Relaxed point defects in InN2Ga (P-4m2)

Each is one defect in a periodic cell, named by the atoms that it adds and removes. Nearby atoms may have rearranged, and its site needn't be the most stable one. Unless it was free, the lattice is the bulk crystal's, which may come from another functional.

In in place of one N atom (Ga40In41N79, charge +3, atomic moments summing to 0.7 μB), loosely relaxed in r2SCAN:
160
Lattice="6.6853 6.6853 0 -6.6853 6.6853 0 0 0 23.9182" pbc="T T T"
N 0 1.677 1.312
N 0.001 5.025 1.292
N 3.44 5.05 1.253
N -3.437 5.05 1.253
N -3.312 8.359 1.301
N 0 8.363 1.319
N 3.312 8.359 1.301
N 0.002 11.71 1.327
In -1.757 5.122 2.467
In 1.759 5.121 2.467
In -4.991 8.338 2.574
In 4.991 8.338 2.575
In -1.66 8.39 2.633
In 1.661 8.39 2.633
In -1.646 11.705 2.648
In 1.649 11.706 2.648
N -1.822 3.405 3.834
N 1.824 3.405 3.835
N -5.011 6.725 4.003
N -1.65 6.664 3.97
N 1.653 6.664 3.97
N 5.013 6.725 4.003
N -1.66 10.04 4.004
N 1.662 10.041 4.004
In 0.001 3.87 4.602
In 0.001 0.043 5.3
In -3.322 6.646 5.282
In 3.324 6.645 5.282
In 0.002 6.788 5.294
In -3.328 10.003 5.318
In 3.33 10.003 5.318
In 0.001 10.085 5.321
N 0.001 4.875 6.635
N -3.16 8.314 6.638
N 3.161 8.314 6.638
N -3.353 4.993 6.663
N 3.354 4.993 6.663
N 0.001 8.377 6.665
N 0.001 11.771 6.686
In 0.001 2.599 7.013
Ga -1.735 5.036 7.733
Ga 1.736 5.036 7.733
Ga -1.675 11.678 7.736
Ga 1.677 11.678 7.736
Ga -1.583 8.345 7.768
Ga 1.585 8.345 7.768
Ga -4.563 8.227 7.891
Ga 4.564 8.227 7.892
N -1.653 3.306 8.784
N 1.654 3.306 8.784
N -4.974 6.63 8.843
N 4.974 6.63 8.843
N -1.651 6.658 8.805
N 1.651 6.658 8.805
N -1.657 10.018 8.8
N 1.658 10.018 8.8
Ga -3.289 6.633 9.946
Ga 3.29 6.633 9.946
Ga 0 6.655 9.907
Ga -3.284 10.01 9.924
Ga 0 10.021 9.904
Ga 3.284 10.009 9.924
Ga 0 13.36 9.893
Ga 0 3.314 9.972
N 0.001 1.641 10.935
N -3.33 4.974 10.944
N 0 4.988 10.937
N 3.33 4.973 10.944
N -3.336 8.331 10.921
N 0 8.336 10.918
N 3.336 8.331 10.921
N 0 11.693 10.921
Ga -1.664 4.985 12.035
Ga 1.664 4.985 12.035
Ga -5.008 8.333 12.02
Ga -1.657 8.34 12.019
Ga 1.657 8.341 12.019
Ga 5.008 8.333 12.02
Ga -1.661 11.682 12.021
Ga 1.662 11.682 12.021
N -1.67 3.315 13.045
N 1.671 3.315 13.045
N -5.01 6.666 13.038
N -1.671 6.666 13.035
N 1.671 6.666 13.036
N 5.01 6.666 13.038
N -1.668 10.01 13.038
N 1.669 10.01 13.038
Ga 0 3.319 14.127
Ga -3.34 6.67 14.12
Ga 0 6.672 14.12
Ga 3.341 6.67 14.119
Ga -3.339 10.011 14.12
Ga 0 10.012 14.123
Ga 3.339 10.011 14.12
Ga 0 13.355 14.118
N -3.342 4.998 15.145
N 0 4.997 15.145
N 3.343 4.998 15.144
N -3.34 8.34 15.147
N 0 8.34 15.149
N 3.341 8.34 15.147
N 0 11.685 15.147
N 0 1.651 15.151
Ga -1.672 4.999 16.214
Ga 1.673 4.999 16.214
Ga -5.011 8.34 16.216
Ga -1.671 8.34 16.217
Ga 1.672 8.34 16.217
Ga 5.012 8.34 16.216
Ga -1.672 11.685 16.215
Ga 1.673 11.685 16.215
N -1.673 3.328 17.244
N 1.673 3.328 17.245
N -5.011 6.67 17.249
N -1.672 6.668 17.249
N 1.672 6.668 17.249
N 5.012 6.67 17.248
N -1.673 10.013 17.247
N 1.673 10.013 17.246
In 0 3.336 18.578
In -3.342 6.671 18.587
In 0 6.67 18.583
In 3.343 6.67 18.586
In -3.343 10.015 18.583
In 0 10.017 18.578
In 3.343 10.016 18.584
In 0.001 13.361 18.581
N 0.001 1.668 19.9
N -3.343 5 19.913
N 0 5 19.913
N 3.343 4.999 19.913
N -3.342 8.345 19.909
N 0.001 8.344 19.899
N 3.345 8.345 19.909
N 0 11.688 19.9
In -1.665 1.679 21.215
In 1.668 1.68 21.215
In -1.673 5.008 21.225
In 1.672 5.008 21.225
In -1.665 8.359 21.214
In 1.668 8.359 21.214
In -1.665 11.696 21.219
In 1.664 11.696 21.219
N -5.034 6.693 22.546
N 5.035 6.693 22.546
N -1.68 3.342 22.576
N 1.681 3.342 22.576
N -1.67 6.686 22.556
N 1.671 6.686 22.556
N -1.654 10.025 22.558
N 1.655 10.025 22.558
In -3.36 6.72 23.829
In 3.361 6.72 23.83
In 0 3.339 23.865
In 0.001 6.717 23.856
In -3.317 10.031 23.863
In 0 10.041 23.888
In 3.318 10.031 23.863
In 0.001 13.365 23.877

In in place of one N atom (Ga40In41N79, charge -1, atomic moments summing to 0.7 μB), loosely relaxed in r2SCAN:
160
Lattice="6.6853 6.6853 0 -6.6853 6.6853 0 0 0 23.9182" pbc="T T T"
In -3.345 6.697 -0.001
In -3.349 10.016 -0.001
In -0.512 1.664 1.194
N -3.329 5.014 1.328
N 3.356 5.012 1.328
N 0.022 5.08 1.31
N 0.023 11.628 1.31
N -3.442 8.356 1.368
N -0.01 8.354 1.361
N 3.506 8.356 1.373
In -5.001 5.015 2.661
In -1.654 4.994 2.656
In 1.685 5.008 2.662
In 5.031 5.037 2.655
In -1.715 8.358 2.667
In 1.677 8.354 2.658
In 1.64 1.67 2.841
In 4.742 8.36 3.296
N -1.686 6.685 4.001
N 1.656 6.686 4.017
N -1.685 10.031 4
N 1.66 10.023 4.017
N 1.681 3.403 4.091
N -5.006 6.622 4.091
N -1.755 3.525 4.234
N 4.928 6.508 4.233
In -0.03 6.689 5.336
In -0.027 10.023 5.335
In 0.012 3.385 5.413
In -3.317 6.673 5.374
In -3.315 10.04 5.374
In 0.01 13.327 5.411
In 3.216 6.618 5.473
In 3.218 10.095 5.475
N -0.01 1.67 6.705
N -0.008 5.051 6.743
N -3.346 8.356 6.709
N -0.016 8.356 6.698
N 3.31 8.356 6.729
N -0.008 11.662 6.742
N 3.315 4.969 6.787
N -3.37 5.059 6.788
Ga 1.665 1.671 7.749
Ga 5.002 8.356 7.745
Ga -1.678 5.025 7.776
Ga 1.645 5.004 7.795
Ga -1.678 8.356 7.754
Ga 1.636 8.357 7.77
Ga -1.678 11.688 7.775
Ga 1.644 11.71 7.795
N -1.68 3.338 8.813
N 1.651 3.328 8.83
N -5.034 6.701 8.83
N -1.679 6.696 8.828
N 1.656 6.69 8.83
N 5.005 6.69 8.813
N -1.679 10.017 8.828
N 1.656 10.024 8.83
Ga -0.015 3.333 9.869
Ga 3.332 3.337 9.862
Ga -3.353 6.691 9.862
Ga -0.012 6.689 9.874
Ga 3.335 6.69 9.859
Ga 6.67 6.695 9.869
Ga -0.012 10.025 9.873
Ga 3.334 10.024 9.859
N -0.015 1.672 10.929
N -3.352 5.014 10.908
N -0.011 5.011 10.917
N 3.333 5.014 10.908
N -3.353 8.357 10.921
N -0.009 8.357 10.928
N 3.336 8.357 10.918
N -0.011 11.703 10.917
Ga 1.663 1.671 11.966
Ga -1.683 5.014 11.962
Ga 1.664 5.014 11.96
Ga 5.002 5.015 11.962
Ga -1.682 8.357 11.967
Ga 1.666 8.357 11.966
Ga 5.002 8.357 11.97
Ga 1.664 11.7 11.96
N -1.681 3.346 13.013
N 1.666 3.345 13.011
N -5.019 6.683 13.01
N -1.681 6.683 13.012
N 1.667 6.683 13.011
N 5.004 6.683 13.012
N -1.681 10.03 13.012
N 1.667 10.031 13.011
Ga -0.006 3.346 14.06
Ga 3.336 3.345 14.067
Ga -3.35 6.684 14.066
Ga -0.006 6.683 14.06
Ga 3.337 6.683 14.067
Ga 6.679 6.683 14.06
Ga -0.006 10.031 14.06
Ga 3.337 10.031 14.067
N -0.005 1.671 15.094
N -3.347 5.015 15.115
N -0.004 5.015 15.106
N 3.338 5.014 15.115
N -3.351 8.357 15.107
N -0.004 8.357 15.097
N 3.342 8.357 15.107
N -0.004 11.699 15.106
Ga -1.666 1.671 16.159
Ga 1.657 1.671 16.156
Ga -1.671 5.014 16.166
Ga 1.664 5.014 16.166
Ga 5.015 5.014 16.166
Ga -1.672 8.357 16.152
Ga 1.666 8.357 16.153
Ga 1.664 11.7 16.166
N -1.66 3.339 17.197
N 1.654 3.338 17.195
N -5.031 6.691 17.195
N -1.668 6.692 17.191
N 1.667 6.691 17.192
N 5.025 6.689 17.198
N -1.668 10.022 17.191
N 1.668 10.022 17.192
In -3.35 6.705 18.513
In 0.001 6.705 18.535
In 3.348 6.702 18.52
In -3.351 10.007 18.512
In 0.001 10.008 18.534
In 3.348 10.009 18.52
In -0.001 3.349 18.559
In -0.002 13.365 18.559
N -3.343 5.019 19.785
N 3.341 5.007 19.785
N 0.011 1.672 19.875
N 0.006 5.04 19.855
N -3.317 8.356 19.857
N 0.011 8.357 19.886
N 3.339 8.356 19.86
N 0.006 11.673 19.853
In -1.707 5.105 21.134
In 1.714 5.092 21.141
In -1.708 11.605 21.131
In 1.714 11.619 21.138
In -4.99 8.356 21.191
In -1.666 8.355 21.22
In 1.689 8.356 21.221
In 5.013 8.355 21.201
N -1.748 3.429 22.408
N 1.785 3.406 22.433
N -4.895 6.62 22.431
N 4.942 6.594 22.407
N -1.664 6.701 22.569
N 1.694 6.696 22.569
N -1.668 10.011 22.568
N 1.688 10.018 22.568
In 0.039 3.648 23.577
In 0.044 13.057 23.573
In -3.3 3.351 23.899
In 3.391 6.676 23.899
In 0.014 6.751 23.892
In 0.009 9.956 23.892
